Relaxed crystal structures

Ca3Al2N4 (P212121), relaxed in r2SCAN:
{"group": "P2_12_12_1", "cell": {"a": 5.809, "b": 10.668, "c": 15.826}, "sites": [["Ca", "4a", 0.0022, 0.0105, 0.4265], ["Ca", "4a", 0.0327, 0.5093, 0.6799], ["Ca", "4a", 0.0368, 0.9719, 0.2038], ["Ca", "4a", 0.2077, 0.7586, 0.5617], ["Ca", "4a", 0.222, 0.7326, 0.9412], ["Ca", "4a", 0.2394, 0.7361, 0.3332], ["Al", "4a", 0.0074, 0.0183, 0.6309], ["Al", "4a", 0.0137, 0.9911, 0.0069], ["Al", "4a", 0.2368, 0.2436, 0.6283], ["Al", "4a", 0.2447, 0.7503, 0.7486], ["N", "4a", 0.0194, 0.1664, 0.7035], ["N", "4a", 0.0226, 0.2081, 0.328], ["N", "4a", 0.1186, 0.3651, 0.1724], ["N", "4a", 0.1197, 0.3727, 0.5656], ["N", "4a", 0.1289, 0.8872, 0.6907], ["N", "4a", 0.1293, 0.1265, 0.9421], ["N", "4a", 0.2183, 0.526, 0.4113], ["N", "4a", 0.2254, 0.0956, 0.5553]]}
